Relaxed point defects in PdMg (Pm-3m)

Each is one defect in a periodic cell, named by the atoms that it adds and removes. Nearby atoms may have rearranged, and its site needn't be the most stable one. Unless it was free, the lattice is the bulk crystal's, which may come from another functional.

One Mg vacancy (Mg26Pd27), relaxed in r2SCAN:
53
Lattice="9.4649 0 0 0 9.4649 0 0 0 9.4649" pbc="T T T"
Pd 0.029 0.029 0.029
Pd 3.126 0.029 0.029
Pd 6.31 0.012 0.012
Pd 0.029 3.126 0.029
Pd 3.126 3.126 0.029
Pd 6.31 3.142 0.012
Pd 0.012 6.31 0.012
Pd 3.142 6.31 0.012
Pd 6.31 6.31 0
Mg 4.699 1.577 1.577
Mg 7.921 1.577 1.577
Mg 1.577 4.699 1.577
Mg 4.726 4.726 1.577
Mg 7.894 4.726 1.577
Mg 1.577 7.921 1.577
Mg 4.726 7.894 1.577
Mg 7.894 7.894 1.577
Pd 0.029 0.029 3.126
Pd 3.126 0.029 3.126
Pd 6.31 0.012 3.142
Pd 0.029 3.126 3.126
Pd 3.126 3.126 3.126
Pd 6.31 3.142 3.142
Pd 0.012 6.31 3.142
Pd 3.142 6.31 3.142
Pd 6.31 6.31 3.155
Mg 1.577 1.577 4.699
Mg 4.726 1.577 4.726
Mg 7.894 1.577 4.726
Mg 1.577 4.726 4.726
Mg 4.717 4.717 4.717
Mg 7.903 4.717 4.717
Mg 1.577 7.894 4.726
Mg 4.717 7.903 4.717
Mg 7.903 7.903 4.717
Pd 0.012 0.012 6.31
Pd 3.142 0.012 6.31
Pd 6.31 0 6.31
Pd 0.012 3.142 6.31
Pd 3.142 3.142 6.31
Pd 6.31 3.155 6.31
Pd 0 6.31 6.31
Pd 3.155 6.31 6.31
Pd 6.31 6.31 6.31
Mg 1.577 1.577 7.921
Mg 4.726 1.577 7.894
Mg 7.894 1.577 7.894
Mg 1.577 4.726 7.894
Mg 4.717 4.717 7.903
Mg 7.903 4.717 7.903
Mg 1.577 7.894 7.894
Mg 4.717 7.903 7.903
Mg 7.903 7.903 7.903

One Pd vacancy (Mg27Pd26), relaxed in r2SCAN:
53
Lattice="9.4649 0 0 0 9.4649 0 0 0 9.4649" pbc="T T T"
Pd 3.185 0 0
Pd 6.28 0 0
Pd 3.14 3.14 0
Pd 6.325 3.14 0
Pd 0 3.185 0
Pd 0 6.28 0
Pd 3.14 6.325 0
Pd 6.325 6.325 0
Mg 1.551 1.551 1.551
Mg 4.732 1.583 1.583
Mg 7.914 1.551 1.551
Mg 1.583 4.732 1.583
Mg 4.732 4.732 1.566
Mg 7.882 4.732 1.583
Mg 1.551 7.914 1.551
Mg 4.732 7.882 1.583
Mg 7.914 7.914 1.551
Pd 3.14 0 3.14
Pd 6.325 0 3.14
Pd 0 3.14 3.14
Pd 0 6.325 3.14
Pd 0 0 3.185
Pd 3.151 3.151 3.151
Pd 6.314 3.151 3.151
Pd 3.151 6.314 3.151
Pd 6.314 6.314 3.151
Mg 1.583 1.583 4.732
Mg 4.732 1.566 4.732
Mg 7.882 1.583 4.732
Mg 1.566 4.732 4.732
Mg 4.732 4.732 4.732
Mg 7.899 4.732 4.732
Mg 1.583 7.882 4.732
Mg 4.732 7.899 4.732
Mg 7.882 7.882 4.732
Pd 0 0 6.28
Pd 3.14 0 6.325
Pd 6.325 0 6.325
Pd 0 3.14 6.325
Pd 3.151 3.151 6.314
Pd 6.314 3.151 6.314
Pd 0 6.325 6.325
Pd 3.151 6.314 6.314
Pd 6.314 6.314 6.314
Mg 1.551 1.551 7.914
Mg 4.732 1.583 7.882
Mg 7.914 1.551 7.914
Mg 1.583 4.732 7.882
Mg 4.732 4.732 7.899
Mg 7.882 4.732 7.882
Mg 1.551 7.914 7.914
Mg 4.732 7.882 7.882
Mg 7.914 7.914 7.914
